Relaxed surfaces of Y6Ir5 (Immm)

Miller indices refer to the conventional cell with roughly a = 4.9 Å, b = 6.7 Å, c = 14.7 Å. A slab's termination, or an adsorbate's site, needn't be the most stable one. Unless it was free, the lattice is the bulk crystal's, which may come from another functional.

A (010) slab with Y6 beyond the crystal's formula (15 Ir and 24 Y atoms), relaxed in r2SCAN:
39
Lattice="4.8447 0 0 0 14.5757 0 0 0 25.3904" pbc="T T F"
Y 0 0 7.663
Y 2.422 2.419 7.664
Y 0 4.853 7.689
Y 2.422 7.288 7.698
Y 0 9.723 7.689
Y 2.422 12.157 7.664
Ir 2.422 0 9.209
Ir 0 2.431 9.183
Ir 2.422 4.879 9.172
Ir 2.422 9.696 9.172
Ir 0 12.144 9.183
Y 0 0 11.026
Y 2.422 2.417 11.019
Y 0 4.87 11.002
Y 2.422 7.288 11.005
Y 0 9.705 11.002
Y 2.422 12.158 11.019
Ir 0 2.458 12.695
Ir 2.422 4.868 12.695
Ir 0 7.288 12.695
Ir 2.422 9.707 12.695
Ir 0 12.118 12.695
Y 0 0 14.365
Y 2.422 2.417 14.371
Y 0 4.87 14.388
Y 2.422 7.288 14.385
Y 0 9.705 14.388
Y 2.422 12.158 14.371
Ir 2.422 0 16.181
Ir 0 2.431 16.208
Ir 2.422 4.879 16.218
Ir 2.422 9.696 16.218
Ir 0 12.144 16.208
Y 0 0 17.728
Y 2.422 2.419 17.726
Y 0 4.853 17.701
Y 2.422 7.288 17.693
Y 0 9.723 17.701
Y 2.422 12.157 17.726

A (010) slab with Y10 beyond the crystal's formula (30 Ir and 46 Y atoms), relaxed in r2SCAN:
76
Lattice="4.8447 0 0 0 29.1515 0 0 0 25.3904" pbc="T T F"
Y 2.422 2.386 7.66
Y 0 4.839 7.687
Y 2.422 7.288 7.703
Y 0 9.737 7.687
Y 2.422 12.189 7.66
Y 0 14.635 7.674
Y 2.422 17.116 7.672
Y 2.422 26.611 7.672
Y 0 29.092 7.674
Y 0 19.725 7.924
Y 0 24.002 7.924
Ir 0 2.42 9.172
Ir 2.422 4.868 9.168
Ir 2.422 9.708 9.168
Ir 0 12.156 9.172
Ir 2.422 14.599 9.199
Ir 0 17.08 9.158
Ir 0 26.647 9.158
Ir 2.422 29.128 9.199
Ir 2.422 19.307 9.368
Ir 2.422 24.42 9.368
Y 2.422 21.864 10.802
Y 0 0.007 11.015
Y 2.422 2.412 11.013
Y 0 4.866 11
Y 2.422 7.288 11.008
Y 0 9.71 11
Y 2.422 12.164 11.013
Y 0 14.569 11.015
Y 2.422 16.966 11.024
Y 2.422 26.762 11.024
Y 0 19.417 11.08
Y 0 24.31 11.08
Ir 0 2.455 12.695
Ir 2.422 4.866 12.695
Ir 0 7.288 12.695
Ir 2.422 9.71 12.695
Ir 0 12.12 12.695
Ir 0 16.976 12.695
Ir 2.422 19.47 12.695
Ir 0 21.864 12.695
Ir 2.422 24.257 12.695
Ir 0 26.751 12.695
Y 0 19.417 14.31
Y 0 24.31 14.31
Y 0 0.007 14.376
Y 2.422 2.412 14.377
Y 0 4.866 14.39
Y 2.422 7.288 14.382
Y 0 9.71 14.39
Y 2.422 12.164 14.377
Y 0 14.569 14.376
Y 2.422 16.966 14.366
Y 2.422 26.762 14.366
Y 2.422 21.864 14.588
Ir 2.422 19.307 16.022
Ir 2.422 24.42 16.022
Ir 0 2.42 16.218
Ir 2.422 4.868 16.222
Ir 2.422 9.708 16.222
Ir 0 12.156 16.218
Ir 2.422 14.599 16.191
Ir 0 17.08 16.233
Ir 0 26.647 16.233
Ir 2.422 29.128 16.191
Y 0 19.725 17.467
Y 0 24.002 17.467
Y 2.422 2.386 17.73
Y 0 4.839 17.703
Y 2.422 7.288 17.687
Y 0 9.737 17.703
Y 2.422 12.189 17.73
Y 0 14.635 17.716
Y 2.422 17.116 17.718
Y 2.422 26.611 17.718
Y 0 29.092 17.716

A (010) slab with Y10 beyond the crystal's formula (30 Ir and 46 Y atoms), relaxed in r2SCAN:
76
Lattice="4.8447 0 0 0 29.1515 0 0 0 28.7443" pbc="T T F"
Y 2.422 26.739 7.67
Y 0 0.083 7.757
Y 2.422 2.567 7.765
Y 0 24.091 7.923
Y 0 5.2 8.108
Ir 0 26.738 9.166
Ir 2.422 0.064 9.269
Ir 0 2.52 9.264
Ir 2.422 24.536 9.335
Ir 2.422 4.697 9.504
Y 2.422 17.054 10.847
Y 2.422 22.072 10.785
Y 0 19.535 10.856
Y 2.422 7.107 10.975
Y 0 9.616 11.041
Y 2.422 12.072 11.025
Y 0 14.546 11.016
Y 2.422 26.848 11.044
Y 0 0.042 11.109
Y 0 24.433 11.081
Y 2.422 2.358 11.178
Y 0 4.759 11.262
Ir 0 16.998 12.357
Ir 2.422 19.441 12.353
Ir 0 12.118 12.512
Ir 0 21.85 12.483
Ir 2.422 9.691 12.561
Ir 0 7.31 12.709
Ir 2.422 24.313 12.673
Ir 0 26.784 12.749
Ir 0 2.435 12.897
Ir 2.422 4.869 12.882
Y 2.422 16.953 14.142
Y 0 19.425 14.188
Y 2.422 21.835 14.233
Y 0 14.535 14.338
Y 2.422 7.328 14.406
Y 0 9.723 14.392
Y 2.422 12.141 14.352
Y 0 24.257 14.378
Y 2.422 26.758 14.366
Y 0 0.028 14.512
Y 2.422 2.438 14.557
Y 0 4.911 14.602
Ir 2.422 19.428 15.848
Ir 0 16.995 15.863
Ir 2.422 14.554 16.036
Ir 2.422 24.231 15.995
Ir 0 26.702 16.071
Ir 2.422 9.746 16.232
Ir 0 12.173 16.183
Ir 2.422 0.014 16.262
Ir 0 2.423 16.392
Ir 2.422 4.865 16.388
Y 2.422 17.105 17.482
Y 0 19.506 17.567
Y 2.422 21.822 17.636
Y 2.422 7.318 17.728
Y 0 9.792 17.719
Y 2.422 12.248 17.704
Y 0 24.167 17.7
Y 2.422 26.582 17.664
Y 0 14.756 17.769
Y 2.422 2.329 17.888
Y 0 4.81 17.898
Y 0 28.943 17.959
Ir 0 17.166 19.24
Ir 0 26.479 19.409
Ir 2.422 19.344 19.48
Ir 0 21.8 19.475
Ir 2.422 24.277 19.578
Y 2.422 16.663 20.636
Y 2.422 26.924 20.822
Y 0 19.296 20.979
Y 2.422 21.78 20.987
Y 0 24.276 21.074

A (010) slab with Y4 beyond the crystal's formula (15 Ir and 22 Y atoms), relaxed in r2SCAN:
37
Lattice="4.8447 0 0 0 14.5757 0 0 0 25.3904" pbc="T T F"
Y 0 0 7.679
Y 2.422 2.507 7.668
Y 2.422 12.069 7.668
Y 0 5.131 7.919
Y 0 9.445 7.919
Ir 0 2.49 9.148
Ir 0 12.086 9.148
Ir 2.422 0 9.186
Ir 2.422 4.718 9.364
Ir 2.422 9.858 9.364
Y 2.422 7.288 10.802
Y 0 0 11.002
Y 2.422 2.383 11.02
Y 2.422 12.193 11.02
Y 0 4.832 11.079
Y 0 9.744 11.079
Ir 0 2.394 12.695
Ir 2.422 4.893 12.695
Ir 0 7.288 12.695
Ir 2.422 9.683 12.695
Ir 0 12.182 12.695
Y 0 4.832 14.311
Y 0 9.744 14.311
Y 0 0 14.388
Y 2.422 2.383 14.37
Y 2.422 12.193 14.37
Y 2.422 7.288 14.588
Ir 2.422 4.718 16.026
Ir 2.422 9.858 16.026
Ir 2.422 0 16.204
Ir 0 2.49 16.242
Ir 0 12.086 16.242
Y 0 5.131 17.472
Y 0 9.445 17.472
Y 0 0 17.711
Y 2.422 2.507 17.722
Y 2.422 12.069 17.722

A (010) slab with Ir3Y8 beyond the crystal's formula (18 Ir and 26 Y atoms), relaxed in r2SCAN:
44
Lattice="4.8447 0 0 0 14.5757 0 0 0 28.7443" pbc="T T F"
Y 0 0.061 7.695
Y 2.422 12.091 7.663
Y 0 9.46 7.913
Y 2.422 2.688 7.995
Ir 0 12.093 9.147
Ir 2.422 0.015 9.211
Ir 2.422 9.862 9.335
Ir 0 2.253 9.39
Y 0 4.704 10.858
Y 2.422 7.381 10.858
Y 2.422 12.183 11.023
Y 0 9.773 11.081
Y 0 14.5 11.068
Y 2.422 2.289 11.181
Ir 2.422 4.88 12.526
Ir 0 7.23 12.535
Ir 0 2.417 12.716
Ir 2.422 9.696 12.68
Ir 0 12.145 12.744
Y 0 4.851 14.26
Y 2.422 7.253 14.281
Y 0 9.676 14.386
Y 2.422 12.188 14.358
Y 0 0.035 14.463
Y 2.422 2.437 14.484
Ir 2.422 4.87 16.028
Ir 2.422 9.718 16
Ir 0 12.168 16.065
Ir 2.422 0.057 16.21
Ir 0 2.408 16.218
Y 0 4.999 17.563
Y 2.422 7.364 17.676
Y 0 9.681 17.721
Y 2.422 12.091 17.663
Y 2.422 2.584 17.887
Y 0 14.483 17.886
Ir 2.422 5.034 19.354
Ir 0 12.002 19.409
Ir 0 7.273 19.533
Ir 2.422 9.771 19.598
Y 0 4.6 20.75
Y 2.422 12.403 20.831
Y 2.422 7.226 21.049
Y 0 9.772 21.081

A (010) slab with Ir3Y14 beyond the crystal's formula (28 Ir and 44 Y atoms), relaxed in r2SCAN:
72
Lattice="4.8447 0 0 0 29.1515 0 0 0 25.3904" pbc="T T F"
Y 2.422 2.38 7.634
Y 0 29.037 7.628
Y 0 4.847 7.663
Y 2.422 7.304 7.702
Y 0 9.763 7.681
Y 2.422 12.221 7.666
Y 0 14.673 7.695
Y 2.422 17.18 7.698
Y 2.422 26.415 7.931
Y 0 19.82 8.103
Ir 0 2.434 9.134
Ir 2.422 4.879 9.147
Ir 2.422 9.723 9.163
Ir 0 12.173 9.174
Ir 2.422 14.625 9.211
Ir 0 17.114 9.195
Ir 2.422 29.115 9.154
Ir 0 26.869 9.339
Ir 2.422 19.309 9.477
Y 0 24.413 10.766
Y 0 0.099 10.995
Y 2.422 2.456 10.984
Y 0 4.886 10.982
Y 2.422 7.293 11.006
Y 0 9.708 10.998
Y 2.422 12.159 11.022
Y 0 14.557 11.036
Y 2.422 16.938 11.037
Y 2.422 21.741 10.997
Y 2.422 26.859 11.081
Y 0 19.366 11.271
Ir 2.422 24.261 12.478
Ir 0 26.784 12.625
Ir 0 2.491 12.697
Ir 2.422 4.874 12.691
Ir 0 7.288 12.695
Ir 2.422 9.702 12.699
Ir 0 12.085 12.694
Ir 0 21.864 12.695
Ir 0 16.943 12.766
Ir 2.422 19.466 12.913
Y 0 24.361 14.12
Y 2.422 16.869 14.309
Y 0 0.019 14.355
Y 2.422 2.416 14.368
Y 0 4.868 14.393
Y 2.422 7.282 14.385
Y 0 9.689 14.408
Y 2.422 12.12 14.407
Y 0 14.477 14.396
Y 2.422 21.986 14.394
Y 2.422 26.789 14.353
Y 0 19.315 14.625
Ir 2.422 24.418 15.914
Ir 0 16.858 16.052
Ir 0 2.402 16.216
Ir 2.422 4.853 16.227
Ir 2.422 9.697 16.243
Ir 2.422 14.612 16.236
Ir 0 26.613 16.195
Ir 2.422 29.102 16.18
Ir 0 12.142 16.257
Y 0 23.908 17.288
Y 2.422 17.312 17.459
Y 2.422 2.355 17.724
Y 0 4.812 17.71
Y 2.422 7.272 17.688
Y 0 9.729 17.727
Y 2.422 26.547 17.693
Y 0 29.054 17.695
Y 2.422 12.196 17.756
Y 0 14.69 17.762

A (010) slab with Ir3Y14 beyond the crystal's formula (28 Ir and 44 Y atoms), relaxed in r2SCAN:
72
Lattice="4.8447 0 0 0 29.1515 0 0 0 28.7443" pbc="T T F"
Y 0 0.162 7.748
Y 2.422 26.779 7.669
Y 0 24.13 7.888
Y 2.422 2.791 8.109
Ir 0 26.752 9.155
Ir 2.422 0.1 9.269
Ir 2.422 24.542 9.31
Ir 0 2.303 9.495
Y 2.422 22.068 10.778
Y 2.422 17.013 10.941
Y 0 19.51 10.853
Y 0 4.682 11.022
Y 0 9.643 11.033
Y 2.422 12.095 11.039
Y 0 14.542 11.011
Y 2.422 26.817 11.039
Y 2.422 7.185 11.089
Y 0 24.418 11.058
Y 0 29.115 11.124
Y 2.422 2.298 11.288
Ir 0 16.976 12.406
Ir 2.422 19.437 12.36
Ir 0 12.13 12.527
Ir 0 21.832 12.473
Ir 0 7.268 12.637
Ir 2.422 9.684 12.559
Ir 2.422 4.885 12.724
Ir 2.422 24.303 12.661
Ir 0 26.749 12.767
Ir 0 2.452 12.871
Y 0 19.402 14.162
Y 2.422 21.827 14.225
Y 0 14.564 14.321
Y 2.422 16.962 14.281
Y 2.422 7.3 14.424
Y 0 9.707 14.376
Y 2.422 12.156 14.369
Y 0 24.252 14.372
Y 2.422 26.763 14.373
Y 0 0.036 14.52
Y 0 4.901 14.464
Y 2.422 2.461 14.582
Ir 2.422 19.411 15.873
Ir 0 16.979 16.02
Ir 2.422 24.266 15.977
Ir 2.422 14.596 16.107
Ir 0 26.713 16.083
Ir 2.422 9.734 16.217
Ir 0 12.18 16.186
Ir 2.422 0.031 16.271
Ir 2.422 4.887 16.338
Ir 0 2.427 16.385
Y 0 19.566 17.456
Y 2.422 21.9 17.621
Y 2.422 7.322 17.734
Y 0 9.769 17.705
Y 2.422 12.221 17.711
Y 0 14.678 17.655
Y 2.422 17.182 17.722
Y 0 24.198 17.706
Y 2.422 26.597 17.686
Y 0 4.851 17.803
Y 2.422 2.354 17.891
Y 0 28.947 17.966
Ir 2.422 19.561 19.25
Ir 0 26.474 19.435
Ir 0 21.764 19.475
Ir 2.422 24.263 19.589
Y 0 19.073 20.636
Y 2.422 26.885 20.856
Y 2.422 21.702 20.997
Y 0 24.237 21.075

A (010) slab with IrY6 beyond the crystal's formula (16 Ir and 24 Y atoms), relaxed in r2SCAN:
40
Lattice="4.8447 0 0 0 14.5757 0 0 0 28.7443" pbc="T T F"
Y 0 0 7.69
Y 2.422 2.645 7.966
Y 2.422 11.931 7.966
Ir 2.422 0 9.217
Ir 0 2.254 9.362
Ir 0 12.322 9.362
Y 0 4.696 10.842
Y 0 9.88 10.842
Y 2.422 7.288 10.978
Y 0 0 11.093
Y 2.422 2.317 11.171
Y 2.422 12.259 11.171
Ir 2.422 4.89 12.528
Ir 0 7.288 12.477
Ir 2.422 9.686 12.528
Ir 0 2.436 12.745
Ir 0 12.14 12.745
Y 0 4.876 14.254
Y 2.422 7.288 14.297
Y 0 9.7 14.254
Y 0 0 14.448
Y 2.422 2.412 14.49
Y 2.422 12.164 14.49
Ir 2.422 4.852 16
Ir 2.422 9.723 16
Ir 0 2.398 16.216
Ir 0 12.178 16.216
Ir 2.422 0 16.267
Y 0 4.971 17.574
Y 0 9.605 17.574
Y 2.422 7.288 17.651
Y 0 0 17.766
Y 2.422 2.592 17.902
Y 2.422 11.984 17.902
Ir 2.422 5.034 19.382
Ir 2.422 9.541 19.382
Ir 0 7.288 19.527
Y 0 4.643 20.779
Y 0 9.933 20.779
Y 2.422 7.288 21.054

A (010) slab with Ir4Y16 beyond the crystal's formula (34 Ir and 52 Y atoms), relaxed in r2SCAN:
86
Lattice="4.8447 0 0 0 29.1515 0 0 0 32.0982" pbc="T T F"
Y 0 29.079 7.904
Y 2.422 2.697 7.981
Ir 2.422 0.211 9.368
Ir 0 2.267 9.375
Y 2.422 26.851 10.829
Y 0 4.698 10.945
Y 0 9.657 11.044
Y 2.422 16.991 11.033
Y 0 19.431 10.987
Y 2.422 21.865 10.968
Y 0 24.325 10.956
Y 0 0.02 11.145
Y 2.422 7.208 11.06
Y 2.422 12.105 11.051
Y 0 14.551 11.053
Y 2.422 2.366 11.215
Ir 0 12.143 12.532
Ir 0 16.974 12.514
Ir 2.422 19.422 12.503
Ir 0 21.861 12.501
Ir 2.422 24.281 12.461
Ir 0 26.67 12.528
Ir 0 7.269 12.595
Ir 2.422 9.694 12.553
Ir 2.422 4.91 12.65
Ir 0 2.471 12.787
Y 2.422 26.733 14.222
Y 2.422 16.99 14.345
Y 0 19.446 14.342
Y 2.422 21.862 14.321
Y 0 24.27 14.302
Y 0 0.014 14.39
Y 0 4.906 14.419
Y 2.422 7.297 14.419
Y 0 9.698 14.393
Y 2.422 12.146 14.366
Y 0 14.567 14.36
Y 2.422 2.466 14.491
Ir 2.422 0 16.049
Ir 2.422 14.576 16.049
Ir 0 16.996 16.036
Ir 2.422 19.404 16.02
Ir 2.422 24.285 15.954
Ir 0 26.702 15.965
Ir 0 2.45 16.133
Ir 2.422 4.866 16.144
Ir 2.422 9.748 16.078
Ir 0 12.156 16.062
Y 2.422 26.686 17.607
Y 0 14.584 17.738
Y 2.422 17.005 17.732
Y 0 19.454 17.706
Y 2.422 21.855 17.679
Y 0 24.245 17.68
Y 0 29.138 17.708
Y 0 4.882 17.797
Y 2.422 7.29 17.777
Y 0 9.705 17.756
Y 2.422 12.162 17.753
Y 2.422 2.419 17.876
Ir 0 26.681 19.311
Ir 2.422 24.241 19.448
Ir 2.422 19.458 19.545
Ir 0 21.883 19.504
Ir 0 2.481 19.57
Ir 2.422 4.871 19.637
Ir 0 7.29 19.597
Ir 2.422 9.73 19.595
Ir 0 12.178 19.585
Ir 0 17.009 19.566
Y 2.422 26.786 20.883
Y 0 14.601 21.046
Y 2.422 17.046 21.047
Y 2.422 21.943 21.038
Y 0 29.131 20.953
Y 0 4.826 21.142
Y 2.422 7.286 21.13
Y 0 9.721 21.112
Y 2.422 12.16 21.065
Y 0 19.495 21.054
Y 0 24.454 21.153
Y 2.422 2.3 21.269
Ir 0 26.884 22.724
Ir 2.422 28.941 22.73
Y 2.422 26.455 24.117
Y 0 0.072 24.195

A (010) slab with Y6 beyond the crystal's formula (30 Ir and 42 Y atoms), relaxed in r2SCAN:
72
Lattice="9.6895 0 0 0 14.5757 0 0 0 25.3904" pbc="T T F"
Y 0 14.464 7.635
Y 4.845 0.109 7.688
Y 2.376 2.547 7.7
Y 7.314 2.547 7.7
Y 2.601 11.919 7.737
Y 7.088 11.919 7.737
Y 0 9.444 7.903
Y 4.845 5.194 7.972
Y 0 5.21 8.078
Ir 0 12.097 9.08
Ir 2.405 0.015 9.175
Ir 7.285 0.015 9.175
Ir 0 2.476 9.198
Ir 4.845 2.569 9.153
Ir 4.845 12.427 9.301
Ir 2.42 4.722 9.427
Ir 7.269 4.722 9.427
Ir 2.209 9.811 9.456
Ir 7.48 9.811 9.456
Y 4.845 9.762 10.604
Y 2.37 7.259 10.863
Y 7.319 7.259 10.863
Y 2.403 2.383 11.044
Y 7.286 2.383 11.044
Y 2.406 12.199 11.016
Y 7.283 12.199 11.016
Y 0 14.572 10.955
Y 4.845 0.061 11.051
Y 4.845 4.839 11.109
Y 0 9.748 11.119
Y 0 4.797 11.288
Ir 4.845 7.333 12.59
Ir 2.458 9.694 12.629
Ir 7.231 9.694 12.629
Ir 4.845 12.197 12.612
Ir 4.845 2.394 12.695
Ir 0 12.182 12.695
Ir 0 2.378 12.779
Ir 2.386 4.881 12.761
Ir 7.303 4.881 12.761
Ir 0 7.243 12.8
Y 4.845 9.779 14.102
Y 4.845 4.828 14.272
Y 0 9.737 14.281
Y 2.441 12.193 14.346
Y 7.248 12.193 14.346
Y 0 14.515 14.339
Y 4.845 0.004 14.436
Y 2.439 2.377 14.375
Y 7.251 2.377 14.375
Y 2.474 7.316 14.527
Y 7.215 7.316 14.527
Y 0 4.814 14.787
Ir 2.636 4.765 15.934
Ir 7.054 4.765 15.934
Ir 2.425 9.854 15.963
Ir 7.265 9.854 15.963
Ir 0 2.149 16.089
Ir 0 12.007 16.238
Ir 4.845 12.1 16.193
Ir 2.44 14.561 16.216
Ir 7.25 14.561 16.216
Ir 4.845 2.478 16.311
Y 4.845 9.366 17.312
Y 0 9.382 17.419
Y 4.845 5.132 17.487
Y 2.244 2.657 17.653
Y 7.446 2.657 17.653
Y 2.469 12.028 17.69
Y 7.221 12.028 17.69
Y 0 14.467 17.702
Y 4.845 0.111 17.756

A (010) slab with Ir3Y10 beyond the crystal's formula (28 Ir and 40 Y atoms), relaxed in r2SCAN:
68
Lattice="9.6895 0 0 0 14.5757 0 0 0 25.3904" pbc="T T F"
Y 0.022 14.526 7.648
Y 4.822 14.526 7.648
Y 2.422 11.967 7.726
Y 7.267 11.966 7.696
Y 7.267 2.553 7.833
Y 2.422 2.737 7.818
Y 0.013 9.315 8.125
Y 4.832 9.315 8.125
Ir 4.848 12.016 9.193
Ir 9.687 12.016 9.193
Ir 2.422 14.535 9.172
Ir 7.267 14.514 9.152
Ir 4.887 2.187 9.254
Ir 9.648 2.187 9.254
Ir 2.422 9.833 9.505
Ir 7.267 9.829 9.469
Ir 2.422 4.806 9.63
Y 4.911 4.743 10.668
Y 9.623 4.743 10.668
Y 2.422 7.315 10.92
Y 2.422 2.343 11.02
Y 7.267 2.273 11.043
Y 7.267 7.433 11.027
Y 7.267 12.181 11.042
Y 0.011 14.5 11.003
Y 4.834 14.5 11.003
Y 2.422 12.179 11.07
Y 0.007 9.775 11.308
Y 4.838 9.775 11.308
Ir 7.267 4.868 12.475
Ir 4.854 2.388 12.591
Ir 9.68 2.388 12.591
Ir 2.422 4.843 12.572
Ir 4.873 7.288 12.695
Ir 9.661 7.288 12.695
Ir 2.422 9.732 12.818
Ir 4.854 12.188 12.8
Ir 9.68 12.188 12.8
Ir 7.267 9.707 12.915
Y 0.007 4.801 14.082
Y 4.838 4.801 14.082
Y 2.422 2.397 14.32
Y 7.267 2.395 14.348
Y 7.267 12.303 14.347
Y 0.011 0.076 14.388
Y 4.834 0.076 14.388
Y 7.267 7.142 14.364
Y 2.422 12.233 14.371
Y 2.422 7.261 14.471
Y 4.911 9.833 14.723
Y 9.623 9.833 14.723
Ir 2.422 9.77 15.76
Ir 2.422 4.743 15.885
Ir 7.267 4.747 15.921
Ir 4.887 12.388 16.136
Ir 9.648 12.388 16.136
Ir 2.422 0.04 16.218
Ir 7.267 0.061 16.239
Ir 4.848 2.559 16.198
Ir 9.687 2.559 16.198
Y 0.013 5.26 17.266
Y 4.832 5.26 17.266
Y 2.422 11.839 17.572
Y 7.267 12.023 17.558
Y 0.022 0.049 17.742
Y 4.822 0.049 17.742
Y 2.422 2.609 17.664
Y 7.267 2.61 17.694

A (010) slab with Ir3Y12 beyond the crystal's formula (28 Ir and 42 Y atoms), relaxed in r2SCAN:
70
Lattice="9.6895 0 0 0 14.5757 0 0 0 25.3904" pbc="T T F"
Y 7.267 2.444 7.709
Y 2.422 2.652 7.666
Y 0.049 14.572 7.652
Y 4.796 14.572 7.652
Y 2.422 11.848 7.792
Y 2.422 7.662 7.863
Y 7.267 11.926 7.879
Y 5.026 5.127 7.967
Y 9.508 5.127 7.967
Ir 2.422 0.079 9.179
Ir 0.017 2.514 9.17
Ir 4.828 2.514 9.17
Ir 2.422 5.075 9.195
Ir 7.267 14.555 9.165
Ir 4.87 12.35 9.297
Ir 9.664 12.35 9.297
Ir 7.267 4.671 9.483
Ir 2.422 9.698 9.524
Y 4.925 9.798 10.699
Y 9.609 9.798 10.699
Y 0.046 0.078 11.008
Y 4.799 0.078 11.008
Y 2.422 2.505 10.982
Y 7.267 7.149 10.992
Y 2.422 12.239 11.046
Y 7.267 2.354 11.059
Y 2.422 7.276 11.073
Y 7.267 12.296 11.071
Y 0.002 4.828 11.225
Y 4.843 4.828 11.225
Ir 7.267 9.687 12.528
Ir 2.422 9.751 12.568
Ir 0.009 12.15 12.625
Ir 4.835 12.15 12.625
Ir 4.919 7.288 12.695
Ir 9.616 7.288 12.695
Ir 0.009 2.426 12.766
Ir 4.835 2.426 12.766
Ir 2.422 4.825 12.822
Ir 7.267 4.888 12.862
Y 0.002 9.747 14.166
Y 4.843 9.747 14.166
Y 2.422 2.337 14.344
Y 7.267 2.28 14.319
Y 2.422 7.3 14.317
Y 7.267 12.222 14.332
Y 7.267 7.427 14.398
Y 2.422 12.071 14.408
Y 0.046 14.498 14.383
Y 4.799 14.498 14.383
Y 4.925 4.777 14.692
Y 9.609 4.777 14.692
Ir 2.422 4.878 15.866
Ir 7.267 9.904 15.907
Ir 4.87 2.226 16.093
Ir 9.664 2.226 16.093
Ir 7.267 0.021 16.225
Ir 2.422 9.5 16.195
Ir 0.017 12.062 16.22
Ir 4.828 12.062 16.22
Ir 2.422 14.496 16.212
Y 5.026 9.449 17.424
Y 9.508 9.449 17.424
Y 7.267 2.649 17.511
Y 2.422 6.913 17.527
Y 2.422 2.727 17.599
Y 0.049 0.004 17.738
Y 4.796 0.004 17.738
Y 2.422 11.924 17.724
Y 7.267 12.132 17.681
